Relaxed structures from a DFT study of these cases:
- an O vacancy near the interface of amorphous Al2O3 on amorphous InGa3Zn2O8
- an O vacancy with added Cl near the interface of amorphous Al2O3 on amorphous InGa3Zn2O8

They can include metastable forms and reference structures, such as a clean host or a free molecule. Learned potentials proposed many of the starting structures, and made any amorphous part.

A periodic cell (Al52ClGa30In10O157Zn20, charge +1), relaxed in r2SCAN:
270
Lattice="11 0 0 0 11 0 0 0 25.3497" pbc="T T T"
O 7.858 9.391 0.241
Ga 8.353 3.91 0.252
O 0.28 9.926 0.296
In 2.516 3.916 0.429
Zn 7.537 0.339 0.713
Zn 3.604 0.689 0.678
O 5.608 7.205 0.751
Ga 9.582 9.113 0.934
Ga 5.539 5.245 0.972
Ga 3.423 7.349 1.017
O 5.791 3.209 1.217
O 3.68 5.478 1.175
O 8.94 5.47 1.179
O 1.507 7.741 1.218
In 10.974 6.204 1.256
O 8.974 2.83 1.634
O 2.994 2.305 1.666
Zn 10.92 2.885 1.702
O 3.298 10.103 1.71
O 0.367 1.006 1.776
Zn 1.445 9.734 1.901
O 8.973 10.576 2.134
O 6.254 0.371 2.19
O 0.773 4.479 2.336
O 9.851 7.812 2.329
Ga 6.029 2.115 2.63
O 6.003 5.513 2.812
Zn 8.3 6.421 2.78
O 3.92 7.828 2.79
O 7.251 8.005 3.127
Ga 10.274 0.4 3.152
Zn 8.682 3.707 3.281
Ga 5.613 7.29 3.326
Ga 2.813 2.032 3.442
Ga 3.857 9.868 3.429
In 7.272 10.023 3.453
O 0.368 9.854 3.586
O 4.631 2.566 3.868
Zn 4.747 4.595 3.9
O 0.935 6.726 3.892
Ga 10.713 8.097 3.941
O 7.26 2.49 3.956
O 2.889 0.363 4.104
Ga 1.252 4.82 4.081
O 9.993 1.875 4.278
O 8.717 5.261 4.33
Zn 2.78 7.149 4.325
O 5.41 9.782 4.398
O 1.744 2.952 4.578
O 3.09 5.221 4.703
O 8.631 10.711 4.908
O 2.931 8.929 5.031
Zn 1.609 10.393 5.078
Ga 8.295 1.552 5.206
O 5.138 7.228 5.158
Ga 5.462 2.474 5.565
O 5.871 4.282 5.632
O 10.033 8.025 5.615
Zn 10.703 2.897 5.838
O 0.501 4.696 5.826
Ga 4.6 8.861 5.954
O 6.637 1.181 6.123
In 7.783 4.997 6.214
Zn 4.773 5.869 6.404
O 8.75 2.885 6.511
In 2.426 3.869 6.528
Zn 10.715 6.334 6.523
In 9.073 9.578 6.637
O 0.558 10.342 6.628
O 4.025 2.442 6.748
O 4.496 10.445 6.988
O 7.037 9.169 7.154
Ga 6.274 10.821 7.348
O 0.936 2.454 7.417
O 1.316 7.048 7.406
O 9.155 5.822 7.487
Ga 0.872 8.764 7.629
Zn 1.537 0.597 7.698
O 6.29 6.02 7.652
O 3.633 5.09 7.772
O 4.179 8.031 7.775
O 8.822 0.23 8.029
O 10.143 8.875 8.366
Ga 4.417 1.913 8.459
In 7.999 2.172 8.461
O 6.084 1.14 8.697
Zn 2.828 6.717 8.655
In 6.147 7.842 8.72
Ga 3.833 9.776 8.667
O 2.002 9.511 8.833
O 3.109 0.74 8.895
Ga 5.404 4.82 8.916
O 7.084 3.966 8.999
Ga 0.328 2.689 9.176
Zn 8.784 5.014 9.153
O 9.624 3.214 9.55
O 5.439 9.678 9.637
O 0.207 0.849 9.664
O 4.468 3.28 9.691
Ga 9.538 7.911 9.749
Ga 9.563 10.917 9.739
O 1.565 3.907 9.796
O 7.769 7.546 9.945
O 4.913 6.281 10.003
Zn 1.833 10.986 10.307
O 9.976 6.229 10.38
Zn 6.282 0.216 10.55
O 8.195 0.998 10.482
O 2.071 6.859 10.576
Ga 3.008 3.257 10.802
O 9.855 9.427 10.912
In 0.702 5.341 11.148
O 2.919 9.748 11.259
O 2.359 1.673 11.505
Zn 8.102 6.386 11.453
In 9.086 2.611 11.695
Ga 4.389 6.232 11.743
Ga 2.184 8.22 11.838
O 5.194 0.965 11.99
O 8.028 4.501 11.964
O 3.378 4.618 12.036
O 10.983 3.516 12.091
Zn 3.597 0.086 12.471
O 6.117 6.44 12.579
O 10.25 0.974 12.748
Ga 9.889 8.959 12.723
Ga 1.027 1.403 12.815
O 3.574 7.466 12.894
O 8.484 7.733 12.878
O 0.634 8.245 12.957
O 7.828 1.601 13.194
Al 6.914 4.93 13.226
Ga 6.052 1.871 13.302
O 0.704 5.636 13.254
O 5.722 3.673 13.469
O 1.944 10.935 13.512
Ga 6.806 8.103 13.618
Al 0.4 4.025 13.841
Zn 3.821 4.042 13.789
O 6.607 9.909 13.77
Ga 9.033 0.571 14.15
O 1.417 2.623 14.082
Al 0.701 7.024 14.29
O 9.671 9.841 14.327
Cl 9.312 3.628 14.47
Al 3.762 7.51 14.731
O 7.4 5.697 14.764
O 4.192 5.698 15.003
O 5.497 1.379 15.051
O 5.728 7.616 15.107
O 3.417 9.277 15.107
Al 2.057 10.47 15.184
O 2.125 6.872 15.254
O 10.303 7.217 15.323
Al 6.41 10.824 15.251
O 3.322 3.438 15.574
O 0.922 4.371 15.68
O 8.044 0.37 15.806
Al 5.808 5.822 15.758
Al 8.709 6.481 15.793
Al 1.541 2.525 15.924
Al 2.557 5.195 15.897
Al 9.987 8.951 15.925
O 0.688 9.648 16.025
O 2.383 0.955 16.076
O 8.272 8.233 16.078
Al 4.831 2.683 16.178
O 10.804 1.983 16.413
O 5.871 4.125 16.488
O 5.766 9.813 16.509
Al 9.822 3.445 16.685
Al 6.618 8.246 16.787
Al 4.117 9.313 16.758
O 9.018 5.105 16.888
O 8.144 2.796 17.128
O 4.204 7.615 17.118
O 6.798 6.391 17.185
Al 7.373 4.365 17.426
Al 8.06 1.096 17.468
O 2.657 5.336 17.639
O 2.968 10.172 17.641
O 4.464 1.914 17.668
O 1.778 2.671 17.838
Al 1.208 9.623 17.773
Al 2.816 1.022 17.945
O 10.303 9.099 18.125
Al 2.981 6.989 18.224
O 1.52 7.966 18.247
O 6.64 0.544 18.336
Al 0.054 1.786 18.381
O 10.431 3.523 18.38
O 9.464 0.747 18.464
Al 1.343 4.355 18.485
O 6.957 8.545 18.495
O 1.039 0.229 18.556
O 0.233 5.747 18.605
Al 7.361 6.843 18.975
Al 10.88 7.446 18.983
O 7.622 4.81 19.119
Al 9.587 5.082 19.061
O 9.109 6.876 19.083
Al 5.272 1.535 19.23
Al 6.487 10.052 19.45
Al 9.559 10.226 19.369
O 3.54 0.922 19.676
O 4.827 9.351 19.682
O 3.55 6.804 19.857
O 6.075 2.921 20.138
O 6.053 6.449 20.107
O 0.598 1.916 20.187
O 1.985 4.294 20.177
O 8.079 10.058 20.267
Al 1.078 0.186 20.463
O 5.86 0.47 20.648
Al 6.232 4.71 20.567
O 2.187 9.763 20.602
O 0.307 7.489 20.708
Al 5.009 7.84 20.684
Al 3.865 10.457 20.702
O 9.883 4.756 20.764
O 10.555 10.327 20.781
Al 3.045 5.525 20.936
Al 1.379 3.008 21.276
O 4.483 4.61 21.432
Al 6.685 1.833 21.502
Al 0.162 5.843 21.626
Al 1.825 8.183 21.573
O 6.363 8.593 21.634
O 3.689 8.254 21.915
Al 7.717 9.582 21.936
O 8.354 2.367 21.998
O 1.909 6.292 22.035
O 7.279 4.902 22.062
Al 8.954 4.221 22.197
O 1.096 0.457 22.266
O 2.786 2.452 22.263
O 0.516 3.981 22.436
O 4.016 10.949 22.495
Al 10.729 10.211 22.605
Al 4.226 3.384 22.683
O 9.21 9.075 22.751
O 7.214 0.114 22.886
O 5.723 2.462 22.86
O 9.898 6.049 22.855
Al 2.575 0.833 23.052
O 0.921 8.876 23.063
O 5.077 6.424 23.438
Al 8.542 1.385 23.492
Al 6.65 5.795 23.468
Al 4.287 7.943 23.517
Al 5.475 10.828 23.542
Al 9.327 7.497 23.59
O 10.045 0.504 23.894
O 9.323 3.769 23.976
Al 0.086 3.993 24.105
O 7.654 7.136 24.068
O 5.46 9.169 24.17
O 4.113 3.504 24.439
O 2.156 0.567 24.706
O 2.956 8.039 24.664
Al 5.766 2.618 24.786
O 6.691 4.602 24.842
Al 1.131 8.418 24.806
O 5.185 0.886 24.921
O 7.588 1.943 24.89
O 0.973 5.194 25.021
O 10.345 7.733 25.021
O 0.57 2.622 25.111
Al 6.647 8.216 25.093
Al 0.452 0.777 25.247

A periodic cell (Al52ClGa30In10O157Zn20, charge +1), relaxed in r2SCAN:
270
Lattice="11 0 0 0 11 0 0 0 25.3497" pbc="T T T"
Ga 8.342 3.912 0.237
O 7.851 9.388 0.215
O 0.259 9.913 0.27
In 2.494 3.921 0.433
Zn 7.545 0.336 0.715
Zn 3.581 0.699 0.685
O 5.592 7.205 0.722
Ga 9.568 9.1 0.921
Ga 5.526 5.246 0.957
Ga 3.411 7.354 1.003
O 5.78 3.209 1.208
O 3.668 5.482 1.16
O 8.927 5.472 1.163
O 1.492 7.737 1.193
In 10.961 6.199 1.251
O 8.96 2.834 1.62
O 2.975 2.312 1.67
Zn 10.909 2.875 1.703
O 3.282 10.103 1.698
O 0.343 0.993 1.756
Zn 1.428 9.731 1.88
O 8.965 10.565 2.126
O 6.261 0.374 2.186
O 0.772 4.473 2.324
O 9.847 7.807 2.319
Ga 6.033 2.118 2.622
O 6.001 5.526 2.791
Zn 8.287 6.421 2.777
O 3.911 7.835 2.773
O 7.243 8.019 3.093
Ga 10.264 0.392 3.151
Zn 8.681 3.714 3.274
Ga 5.607 7.306 3.307
Ga 3.846 9.875 3.418
Ga 2.821 2.045 3.452
In 7.277 10.031 3.467
O 0.366 9.851 3.575
O 4.64 2.576 3.861
Zn 4.761 4.605 3.895
O 0.943 6.733 3.864
Ga 10.709 8.093 3.935
O 7.263 2.494 3.95
O 2.878 0.368 4.094
Ga 1.258 4.83 4.072
O 10.004 1.89 4.255
O 8.718 5.267 4.323
Zn 2.784 7.158 4.328
O 5.405 9.795 4.381
O 1.745 2.964 4.581
O 3.099 5.229 4.684
O 8.661 10.724 4.906
O 2.931 8.943 5.024
O 5.133 7.252 5.137
Zn 1.599 10.396 5.074
Ga 8.315 1.567 5.2
Ga 5.496 2.493 5.552
O 5.903 4.303 5.618
O 10.04 8.037 5.612
Zn 10.725 2.915 5.829
O 0.518 4.721 5.821
Ga 4.604 8.886 5.945
O 6.662 1.192 6.116
In 7.812 5.008 6.234
Zn 4.807 5.888 6.383
O 8.781 2.889 6.503
In 2.442 3.894 6.527
Zn 10.744 6.363 6.539
O 0.561 10.352 6.636
O 4.052 2.473 6.727
In 9.129 9.618 6.663
O 4.53 10.476 6.97
O 7.09 9.205 7.162
O 0.95 2.477 7.418
O 1.368 7.07 7.392
Ga 6.305 10.843 7.359
O 9.196 5.82 7.497
O 6.314 6.076 7.63
Ga 0.904 8.776 7.65
Zn 1.538 0.62 7.703
O 3.665 5.119 7.749
O 4.209 8.076 7.764
O 8.863 0.258 8.095
Ga 4.457 1.948 8.434
O 10.178 8.848 8.364
In 8.038 2.21 8.476
Zn 2.887 6.753 8.642
O 6.123 1.175 8.696
In 6.179 7.883 8.717
Ga 3.862 9.82 8.652
O 2.029 9.557 8.834
O 3.146 0.773 8.861
O 7.115 4.015 8.921
Ga 5.435 4.864 8.894
Ga 0.348 2.737 9.183
Zn 8.815 5.054 9.184
O 9.645 3.25 9.564
O 5.475 9.73 9.616
O 0.248 0.9 9.695
O 4.516 3.318 9.66
Ga 9.583 0.011 9.818
O 1.605 3.96 9.758
Ga 9.541 7.975 9.786
O 4.915 6.322 9.977
O 7.779 7.578 9.969
Zn 1.901 0.042 10.303
O 9.995 6.289 10.408
Zn 6.309 0.258 10.559
O 8.21 1.076 10.56
O 2.134 6.934 10.57
Ga 3.053 3.311 10.762
O 9.841 9.498 10.938
In 0.757 5.417 11.099
O 2.983 9.8 11.259
O 2.458 1.707 11.457
Zn 8.138 6.436 11.498
Ga 4.349 6.29 11.714
In 9.121 2.661 11.781
Ga 2.187 8.3 11.847
O 7.952 4.536 11.913
O 0.019 3.611 12.036
O 3.405 4.652 12.007
O 5.326 0.999 12.06
Zn 3.719 0.101 12.49
O 6.083 6.493 12.56
O 10.358 1.072 12.792
Ga 1.133 1.436 12.758
Ga 9.847 9.099 12.772
O 3.555 7.512 12.901
O 8.478 7.802 12.915
O 0.62 8.336 12.951
Al 6.836 4.958 13.189
O 0.873 5.711 13.205
Ga 6.213 1.884 13.383
O 8.021 1.778 13.467
O 5.704 3.66 13.474
O 2.022 10.978 13.494
Ga 6.754 8.119 13.608
Al 0.506 4.098 13.747
Zn 3.786 3.967 13.754
O 6.524 9.91 13.767
O 1.607 2.736 13.936
Cl 9.396 4.169 14.336
Al 0.722 7.085 14.254
O 9.68 9.98 14.371
Ga 9.393 0.884 14.5
Al 3.744 7.525 14.734
O 7.299 5.71 14.756
O 4.15 5.692 14.968
O 5.554 1.375 15.1
O 5.68 7.625 15.114
O 3.397 9.289 15.109
Al 2.029 10.451 15.156
O 2.104 6.902 15.281
O 10.297 7.244 15.262
Al 6.474 10.806 15.265
O 3.321 3.419 15.595
O 0.946 4.344 15.632
Al 8.718 6.454 15.682
O 10.527 1.971 15.778
Al 1.551 2.547 15.787
Al 5.745 5.831 15.761
O 8.073 0.301 15.912
Al 2.561 5.204 15.859
Al 9.937 8.97 15.881
O 2.278 0.952 16.046
O 8.248 8.188 16.049
O 0.659 9.643 16.017
Al 4.826 2.666 16.187
Al 9.706 3.426 16.518
O 5.802 4.136 16.503
O 5.759 9.811 16.518
Al 6.602 8.234 16.78
Al 4.102 9.328 16.756
O 8.957 5.116 16.874
O 8.054 2.796 17.011
O 4.159 7.625 17.106
O 6.71 6.383 17.212
Al 7.315 4.387 17.395
Al 7.993 1.114 17.492
O 2.635 5.32 17.61
O 2.913 10.176 17.616
O 4.371 1.906 17.671
O 1.585 2.617 17.745
Al 1.157 9.608 17.763
Al 2.735 1.004 17.912
O 10.265 9.099 18.131
O 10.325 3.433 18.22
Al 2.94 6.986 18.19
O 1.465 7.94 18.224
O 6.582 0.569 18.37
Al 1.323 4.348 18.413
O 9.444 0.791 18.459
O 6.952 8.547 18.494
O 0.98 0.228 18.566
Al 10.995 1.796 18.563
O 0.177 5.689 18.556
Al 9.525 5.038 18.997
Al 7.323 6.836 18.959
Al 10.83 7.412 18.953
O 7.583 4.763 19.102
O 9.072 6.839 19.072
Al 5.193 1.527 19.233
Al 9.539 10.236 19.358
Al 6.446 10.035 19.457
O 4.773 9.34 19.634
O 3.44 0.919 19.677
O 3.519 6.789 19.818
O 6.025 2.892 20.139
O 1.973 4.254 20.112
O 6.024 6.429 20.098
O 0.566 1.911 20.252
O 8.054 10.123 20.253
Al 1.088 0.154 20.477
Al 6.204 4.685 20.548
Al 4.974 7.829 20.641
O 2.172 9.727 20.586
O 5.756 0.444 20.653
O 9.87 4.69 20.702
O 0.277 7.458 20.671
Al 3.852 10.453 20.695
O 10.538 10.331 20.772
Al 3.022 5.503 20.888
Al 1.386 3.024 21.283
O 4.449 4.593 21.411
Al 6.64 1.797 21.501
Al 1.802 8.152 21.546
O 6.345 8.622 21.541
Al 0.127 5.819 21.582
O 3.673 8.223 21.89
Al 7.696 9.594 21.911
O 8.32 2.353 21.971
O 7.253 4.885 22.038
O 1.881 6.261 21.984
Al 8.928 4.207 22.159
O 1.095 0.419 22.27
O 2.769 2.447 22.271
O 0.503 3.994 22.419
O 3.982 10.925 22.501
Al 10.708 10.196 22.596
Al 4.207 3.389 22.688
O 9.181 9.069 22.726
O 9.845 6.035 22.788
O 7.178 0.124 22.854
O 5.696 2.456 22.859
O 0.891 8.84 23.036
Al 2.56 0.824 23.062
Al 6.636 5.781 23.448
O 5.064 6.406 23.409
Al 8.524 1.391 23.476
Al 4.272 7.924 23.495
Al 5.447 10.822 23.539
Al 9.31 7.484 23.558
O 10.022 0.499 23.872
O 9.303 3.755 23.946
O 7.635 7.131 24.036
Al 0.067 3.983 24.091
O 5.459 9.151 24.127
O 4.094 3.504 24.441
O 2.942 8.033 24.641
O 2.136 0.566 24.711
Al 5.748 2.609 24.784
O 6.68 4.598 24.828
Al 1.112 8.401 24.785
O 5.159 0.878 24.916
O 7.57 1.932 24.878
O 0.949 5.189 25.004
O 10.326 7.713 24.993
O 0.545 2.615 25.096
Al 6.64 8.211 25.073
Al 0.428 0.77 25.238

A periodic cell (Al52ClGa30In10O157Zn20, charge +1), relaxed in r2SCAN:
270
Lattice="11 0 0 0 11 0 0 0 25.3497" pbc="T T T"
Ga 8.356 3.897 0.238
O 7.865 9.373 0.233
O 0.282 9.902 0.283
In 2.511 3.9 0.425
Zn 7.561 0.325 0.713
Zn 3.607 0.691 0.69
O 5.611 7.184 0.742
Ga 9.584 9.089 0.938
Ga 5.54 5.226 0.956
Ga 3.419 7.328 1.011
O 5.785 3.191 1.204
O 3.681 5.46 1.17
O 8.933 5.458 1.17
O 1.503 7.72 1.212
In 10.968 6.185 1.27
O 8.976 2.819 1.619
O 2.986 2.303 1.68
Zn 10.923 2.868 1.704
O 3.291 10.112 1.723
O 0.366 0.987 1.759
Zn 1.444 9.709 1.895
O 8.979 10.556 2.135
O 6.264 0.351 2.177
O 9.857 7.795 2.348
O 0.763 4.465 2.352
Ga 6.032 2.094 2.615
O 6.01 5.5 2.794
Zn 8.296 6.415 2.776
O 3.921 7.829 2.771
Ga 10.289 0.379 3.145
O 7.247 8.006 3.103
Zn 8.675 3.711 3.262
Ga 5.613 7.28 3.293
Ga 3.85 9.877 3.439
Ga 2.811 2.023 3.457
In 7.28 10.018 3.464
O 0.372 9.832 3.589
O 4.64 2.543 3.861
O 7.274 2.467 3.929
Zn 4.755 4.572 3.874
O 0.951 6.723 3.9
Ga 10.714 8.076 3.97
O 2.865 0.357 4.126
Ga 1.265 4.821 4.094
O 10.02 1.855 4.262
O 8.727 5.258 4.316
Zn 2.805 7.143 4.314
O 5.411 9.81 4.402
O 1.749 2.949 4.597
O 3.11 5.213 4.682
O 8.644 10.696 4.924
O 2.938 8.926 5.03
O 5.137 7.245 5.126
Zn 1.591 10.36 5.097
Ga 8.321 1.546 5.181
Ga 5.484 2.472 5.553
O 5.907 4.273 5.6
O 10.078 8.03 5.668
Zn 10.73 2.894 5.83
O 0.534 4.704 5.85
Ga 4.613 8.876 5.946
O 6.671 1.196 6.128
In 7.815 4.998 6.221
Zn 4.816 5.852 6.345
O 8.782 2.885 6.466
In 2.436 3.857 6.55
Zn 10.749 6.327 6.595
O 4.051 2.441 6.743
In 9.125 9.603 6.681
O 0.558 10.332 6.668
O 4.531 10.474 6.985
O 7.088 9.186 7.181
Ga 6.314 10.832 7.345
O 0.936 2.43 7.429
O 9.187 5.777 7.501
O 1.317 7.06 7.523
O 6.312 6.05 7.598
Zn 1.591 0.604 7.684
O 3.676 5.095 7.725
O 4.219 8.077 7.748
Ga 0.857 8.775 7.722
O 8.839 0.269 8.07
In 8.025 2.219 8.41
Ga 4.469 1.928 8.452
O 10.14 8.939 8.485
Zn 2.951 6.752 8.608
O 6.131 1.146 8.702
In 6.186 7.841 8.718
Ga 3.872 9.804 8.661
O 2.037 9.57 8.844
O 3.15 0.772 8.904
O 7.105 4 8.939
Ga 5.432 4.839 8.879
Ga 0.329 2.717 9.199
Zn 8.769 5.127 9.247
O 9.605 3.227 9.501
O 5.469 9.675 9.643
O 4.526 3.292 9.679
O 1.656 3.925 9.677
O 0.2 0.896 9.78
Ga 9.567 10.932 9.775
O 4.905 6.296 9.926
O 7.815 7.386 9.908
Ga 9.548 7.932 9.883
Zn 1.866 0.043 10.304
O 10.134 6.267 10.314
Zn 6.315 0.211 10.542
O 8.203 0.992 10.585
O 2.308 6.99 10.604
Ga 3.061 3.293 10.77
In 0.891 5.475 10.939
O 9.782 9.48 11.01
O 2.935 9.819 11.292
O 2.402 1.728 11.532
In 9.066 2.662 11.633
Zn 7.691 6.466 11.614
Ga 4.269 6.414 11.666
O 0.034 3.547 11.777
O 8 4.586 11.888
Ga 2.156 8.337 11.923
O 5.233 0.972 11.979
O 3.324 4.705 11.959
O 5.937 6.948 12.375
Zn 3.627 0.128 12.498
Ga 1.059 1.445 12.815
Ga 9.783 9.059 12.846
O 10.225 1.24 12.967
O 3.413 7.486 13.015
O 8.402 7.836 12.972
O 0.572 8.311 12.959
O 0.902 5.682 13.126
Ga 6.007 1.888 13.31
O 7.776 2.405 13.402
Al 0.473 4.053 13.366
Al 7.277 4.232 13.441
O 5.586 3.704 13.454
Ga 6.628 8.26 13.516
O 1.92 10.984 13.524
O 6.541 10.062 13.747
Zn 3.769 4.196 13.75
O 1.45 2.807 14.014
Al 0.724 7.032 14.219
Cl 9.604 4.244 14.358
O 9.751 9.984 14.452
Ga 9.573 0.863 14.704
O 7.354 5.567 14.684
Al 3.707 7.51 14.835
O 4.141 5.715 15.049
O 5.491 1.401 15.069
O 5.736 7.621 15.096
O 3.396 9.306 15.113
O 10.312 7.232 15.227
Al 2.035 10.462 15.19
O 2.043 6.822 15.323
Al 6.475 10.89 15.27
O 3.255 3.464 15.584
Al 5.814 5.795 15.65
Al 8.717 6.473 15.633
O 8.081 0.456 15.847
O 10.606 1.955 15.905
Al 1.52 2.545 15.868
Al 10.001 8.921 15.95
O 2.319 0.971 16.041
Al 2.522 5.178 15.972
O 8.292 8.196 16.057
O 0.703 9.638 16.063
Al 4.787 2.708 16.161
O 0.859 4.273 16.162
O 5.863 4.105 16.443
O 5.791 9.832 16.485
Al 9.959 3.575 16.586
Al 6.626 8.227 16.719
Al 4.13 9.372 16.75
O 9.031 5.179 16.852
O 8.218 2.874 16.992
O 6.748 6.365 17.139
O 4.121 7.661 17.05
Al 7.39 4.412 17.34
Al 8.06 1.212 17.486
O 2.949 10.205 17.634
O 4.399 1.936 17.658
O 2.707 5.335 17.698
O 1.633 2.534 17.848
Al 1.204 9.613 17.803
Al 2.771 1.024 17.947
O 10.271 9.089 18.11
Al 2.973 7.011 18.217
O 6.634 0.607 18.315
O 10.396 3.454 18.334
Al 1.286 4.35 18.342
O 1.492 7.954 18.267
O 6.937 8.541 18.44
O 9.47 0.792 18.471
O 0.986 0.193 18.625
Al 0.033 1.787 18.624
O 0.178 5.725 18.584
Al 7.335 6.839 18.924
Al 10.844 7.424 18.986
O 7.614 4.784 19.065
Al 9.54 5.071 19.053
O 9.075 6.869 19.121
Al 5.236 1.553 19.215
Al 6.476 10.058 19.392
Al 9.557 10.228 19.357
O 3.508 0.923 19.676
O 4.824 9.344 19.654
O 3.551 6.823 19.844
O 6.066 2.91 20.127
O 1.954 4.263 20.093
O 6.045 6.435 20.072
O 8.06 10.064 20.228
O 0.571 1.875 20.319
Al 1.085 0.126 20.521
Al 6.223 4.699 20.534
O 5.827 0.458 20.616
O 2.204 9.727 20.598
O 9.877 4.704 20.744
O 0.294 7.469 20.702
Al 5.005 7.829 20.668
Al 3.881 10.456 20.695
O 10.533 10.306 20.793
Al 3.027 5.494 20.855
Al 1.405 3.041 21.276
O 4.46 4.591 21.39
Al 6.665 1.811 21.491
Al 0.154 5.819 21.609
Al 1.833 8.143 21.564
O 6.361 8.569 21.616
O 3.696 8.235 21.914
Al 7.708 9.567 21.904
O 8.34 2.348 21.981
O 7.264 4.888 22.036
O 1.915 6.257 21.983
Al 8.935 4.203 22.181
O 1.114 0.364 22.31
O 2.782 2.436 22.261
O 0.54 4.003 22.434
O 4.022 10.937 22.491
Al 10.715 10.163 22.622
Al 4.218 3.388 22.673
O 9.188 9.052 22.742
O 5.713 2.46 22.847
O 9.88 6.03 22.828
O 7.198 0.102 22.853
Al 2.584 0.816 23.065
O 0.901 8.809 23.056
O 5.068 6.387 23.434
Al 8.535 1.363 23.475
Al 6.646 5.774 23.454
Al 4.289 7.913 23.512
Al 5.472 10.804 23.544
Al 9.32 7.474 23.583
O 10.034 0.481 23.888
O 9.321 3.752 23.955
Al 0.084 3.986 24.098
O 7.647 7.112 24.06
O 5.463 9.143 24.163
O 4.106 3.495 24.43
O 2.166 0.568 24.719
O 2.955 8.017 24.658
Al 5.763 2.603 24.772
O 6.693 4.577 24.826
Al 1.125 8.383 24.803
O 5.177 0.873 24.91
O 7.585 1.92 24.875
O 0.965 5.184 25.027
O 10.332 7.708 25.022
O 0.564 2.61 25.099
Al 6.653 8.198 25.09
Al 0.453 0.761 25.24
